Relaxed surfaces of LiSbO3 (R3c)

Miller indices refer to the conventional cell with roughly a = 5.2 Å, c = 13.6 Å. A slab's termination, or an adsorbate's site, needn't be the most stable one. Unless it was free, the lattice is the bulk crystal's, which may come from another functional.

A (01-12) slab (6 Li, 18 O and 6 Sb atoms), relaxed in r2SCAN with the first 10 atoms held:
30
Lattice="5.112 0 0 0 5.3979 0 0 0 24.3907" pbc="T T F"
O 3.547 1.642 10.847
O 4.121 4.341 10.847
Sb 2.556 0.049 11.432
Sb 0 2.748 11.432
O 0.882 0.995 11.838
O 1.674 3.694 11.838
O 3.239 0.057 13.275
O 4.429 2.756 13.275
Li 0 0.584 13.544
Li 2.556 3.283 13.544
O 1.551 1.374 6.99
O 1.005 4.073 6.99
Sb 0.098 2.505 7.729
Sb 2.458 5.204 7.729
O 4.15 0.815 7.932
O 3.518 3.514 7.932
O 0.717 2.459 9.546
O 1.839 5.158 9.546
Li 5.078 0.337 9.891
Li 2.59 3.036 9.891
O 1.551 1.898 14.475
O 1.005 4.597 14.475
Sb 2.531 0.339 15.176
Sb 0.025 3.038 15.176
O 4.223 1.276 15.556
O 3.445 3.975 15.556
O 1.911 0.274 16.981
O 0.645 2.973 16.981
Li 0.273 1.101 17.179
Li 2.283 3.8 17.179

A (11-20) slab (10 Li, 30 O and 10 Sb atoms), relaxed in r2SCAN:
50
Lattice="5.3979 0 0 0.5565 7.4135 0 0 0 26.4856" pbc="T T F"
O 1.012 0.923 6.964
O 3.878 5.745 7.191
O 5.191 3.476 7.519
Li 3.046 3.923 7.647
Li 2.906 7.265 7.771
Sb 5.263 1.628 8.22
Sb 5.319 5.331 8.3
O 3.401 1.994 8.859
O 1.714 4.825 8.978
O 5.49 7.171 8.964
O 0.762 2.065 9.872
O 4.389 4.674 9.869
O 2.774 7.155 9.981
Sb 2.528 1.599 10.627
Sb 2.753 5.32 10.685
Li 0.105 0.025 10.755
Li 0.366 3.688 10.801
O 2.47 3.447 11.332
O 4.106 1.052 11.638
O 1.009 5.699 11.562
O 1.39 1.028 12.237
O 3.698 5.72 12.382
O 5.184 3.458 12.596
Sb 5.187 1.61 13.232
Li 2.997 3.718 13.226
Li 2.718 0.011 13.259
Sb 5.465 5.317 13.253
O 5.462 7.165 13.89
O 3.42 2.013 14.104
O 1.669 4.735 14.248
O 4.384 4.759 14.847
O 0.73 1.992 14.923
O 2.749 7.154 15.153
Li 0.383 3.732 15.73
Li 0.644 7.395 15.684
Sb 2.475 1.613 15.8
Sb 2.806 5.305 15.859
O 2.496 3.448 16.505
O 4.11 0.968 16.616
O 1.04 5.772 16.614
O 1.435 1.118 17.508
O 5.212 3.464 17.522
O 3.679 5.701 17.627
Sb 5.04 1.624 18.185
Sb 5.541 5.335 18.266
Li 2.628 3.558 18.715
Li 2.768 0.216 18.838
O 5.469 7.183 18.966
O 3.6 2.039 19.295
O 1.29 4.629 19.521

A (11-26) slab (14 Li, 42 O and 14 Sb atoms), relaxed in r2SCAN with the first 25 atoms held:
70
Lattice="7.4344 0 0 -3.5151 8.1266 0 0 0 26.1309" pbc="T T F"
Sb -1.722 4.079 11.018
Sb 1.995 4.079 11.018
O 3.833 3.391 11.122
O 5.046 0.381 11.194
O 2.471 5.961 11.325
Li 0.424 1.791 12.219
Li 4.141 1.791 12.219
O -2.186 5.554 12.231
O 6.188 2.801 12.434
O -3.399 7.984 12.362
Sb -1.52 7.382 12.711
Sb 2.197 7.382 12.711
O 0.318 6.694 12.815
O 1.531 3.685 12.887
O 2.471 1.137 13.018
O 5.248 0.731 13.924
Li 0.626 5.094 13.912
Li 4.343 5.094 13.912
O 4.035 3.16 14.055
O 2.673 6.104 14.127
Sb 2.197 2.558 14.404
Sb 5.914 2.558 14.404
O 0.318 1.87 14.508
O -1.984 6.988 14.58
O -1.044 4.44 14.711
O 5.086 3.909 6.991
Li 0.072 0.229 7.074
O 3.355 6.172 7.083
O 0.029 5.09 7.281
O 5.869 1.107 7.446
Li -0.643 2.841 7.557
Sb -2.033 5.577 7.711
O -1.71 7.435 7.7
O 1.11 1.861 7.753
Li 3.622 2.907 7.852
Sb 1.72 5.69 7.925
O 3.567 1.397 9.001
O 2.381 4.306 9.031
O 1.191 7.115 8.998
Sb 1.688 0.88 9.284
Sb 5.477 0.852 9.29
O 7.303 0.069 9.55
O -2.309 5.345 9.585
O 6.034 2.704 9.66
Li 0.35 6.689 10.619
Li 4.172 6.671 10.577
O 1.373 2.251 10.66
O 0.132 4.759 10.748
O -1.281 7.688 10.754
Li 0.14 0.026 14.819
Li 0.261 8.112 14.851
O 1.745 3.956 15.689
O 0.498 6.481 15.689
O 2.729 1.242 15.771
Sb 2.355 5.806 16.13
Sb -1.315 5.79 16.156
O 5.494 2.279 16.348
O 4.234 5.195 16.256
O 3.053 7.699 16.3
Sb 6.14 0.927 17.538
Li 4.473 3.825 17.613
O -1.415 7.326 17.61
Sb 2.502 1.081 17.676
O -0.846 4.732 17.658
Li 1.069 3.834 17.812
O 1.946 5.604 17.946
O 0.475 1.549 18.053
O 4.414 0.409 18.269
O 2.848 2.795 18.294
Li 0.266 6.301 18.386

A (10-14) slab (8 Li, 24 O and 8 Sb atoms), relaxed in r2SCAN with the first 16 atoms held:
40
Lattice="5.112 0 0 0 7.4344 0 0 0 24.3258" pbc="T T F"
Li 0 0.424 10.369
Li 0 4.141 10.369
Sb 2.556 1.995 10.745
Sb 2.556 5.712 10.745
O 3.239 0.116 10.875
O 1.873 3.833 10.875
O 0.991 1.329 11.803
O 4.121 5.046 11.803
O 3.438 2.269 12.523
O 1.674 5.986 12.523
Li 2.556 0.222 13.06
Li 2.556 3.939 13.06
Sb 0 1.793 13.436
Sb 0 5.51 13.436
O 0.683 3.631 13.566
O 4.429 7.348 13.566
O 3.532 2.648 6.97
O 1.58 6.365 6.97
Li 2.569 0.599 7.42
Li 2.543 4.316 7.42
O 4.401 0.313 8.008
O 0.711 4.03 8.008
Sb 4.963 2.253 8.104
Sb 0.149 5.97 8.104
O 1.542 1.553 8.968
O 3.57 5.27 8.968
O 4.238 2.49 9.873
O 0.874 6.207 9.873
O 1.613 1.174 14.307
O 3.499 4.891 14.307
O 4.124 2.13 15.226
O 0.988 5.847 15.226
Sb 2.405 1.497 16.016
Sb 2.707 5.214 16.016
O 1.899 3.427 16.294
O 3.213 7.144 16.294
Li 0.031 3.169 16.756
Li 5.081 6.886 16.756
O 0.966 1.124 17.162
O 4.146 4.841 17.162

A (11-23) slab (20 Li, 60 O and 20 Sb atoms), relaxed in r2SCAN with the first 38 atoms held:
100
Lattice="8.8543 0 0 -2.9514 10.3844 0 0 0 25.7275" pbc="T T F"
Sb 1.476 3.175 10.801
O 0.063 4.595 10.782
Sb 0 8.367 10.801
O -1.413 9.787 10.782
O 2.774 4.693 10.955
O 6.017 4.746 11.05
O 1.298 9.885 10.955
O 4.542 9.938 11.05
Li 7.379 1.779 11.59
Li 5.903 6.971 11.59
Sb 4.427 1.208 11.913
Sb 2.951 6.4 11.913
O 4.542 3.062 12.662
Li 0 5.004 12.702
O 3.066 8.254 12.662
Li -1.476 10.197 12.702
O 1.298 3.116 12.757
O -0.177 8.308 12.757
O 7.441 3.213 12.93
O 5.966 8.406 12.93
O 5.966 0.661 13.007
Sb 5.903 4.433 13.025
O 4.49 5.853 13.007
Sb 4.427 9.625 13.025
O -0.177 0.759 13.18
O -1.653 5.951 13.18
O 3.066 0.812 13.275
O 1.59 6.005 13.275
Li 2.951 3.037 13.815
Li 1.476 8.23 13.815
Sb 0 2.466 14.138
Sb -1.476 7.658 14.138
Li 5.903 1.07 14.927
O 0.115 4.32 14.887
Li 4.427 6.263 14.927
O -1.361 9.513 14.887
O 5.725 4.374 14.982
O 4.25 9.566 14.982
Li 4.627 4.755 7.588
Sb 1.602 9.093 7.578
O 3.335 6.145 7.728
O 4.643 0.628 7.991
Li 0.066 2.441 8.21
O 1.272 0.788 8.326
O -0.229 5.836 8.297
Li -1.355 7.52 8.286
O 7.485 0.824 8.388
O 4.539 3.166 8.432
O 5.916 5.952 8.468
Li 2.966 1.808 8.601
O 7.258 3.434 8.64
Li 1.66 5.37 8.555
O 5.834 8.66 8.614
Sb 5.943 1.934 8.718
Sb 4.454 7.278 8.728
O 3.119 8.729 8.736
O 0.161 8.606 8.798
O 1.606 3.371 8.857
Sb -1.441 5.147 9.648
Sb 0.06 0.008 9.653
Li 4.377 3.757 10.404
O -1.379 7.015 10.436
O 0.088 1.79 10.541
O 5.786 1.834 10.611
O 4.299 7.066 10.612
Li 2.915 8.964 10.628
O 3.07 2.006 10.692
O 1.575 7.187 10.715
O 3.016 4.522 15.166
Sb 1.478 5.73 15.205
O 2.827 7.244 15.207
O 1.509 9.617 15.246
Sb 2.95 0.511 15.275
O 1.499 1.911 15.292
O -0.019 7.05 15.32
O 4.268 1.991 15.393
O 7.466 1.963 15.43
O 5.98 7.307 15.474
Li 5.901 9.502 15.859
Sb 4.464 3.685 16.386
Sb 2.964 8.811 16.362
O 2.735 0.453 17.229
Li 1.435 2.687 17.181
O 4.608 5.53 17.222
O 5.982 0.201 17.284
O 8.737 0.257 17.318
Sb 7.334 1.626 17.308
O 1.598 6.242 17.299
Sb 5.904 6.964 17.375
Li -0.188 7.141 17.442
O 5.927 3 17.562
O 1.627 7.698 17.565
O 4.413 8.189 17.603
O 3.033 3.505 17.652
O -1.646 8.438 17.735
O -1.588 5.936 18.119
O -0.323 2.751 18.232
Li 2.992 5.288 18.191
Li 7.299 4.17 18.344
Sb -1.556 10.23 18.48
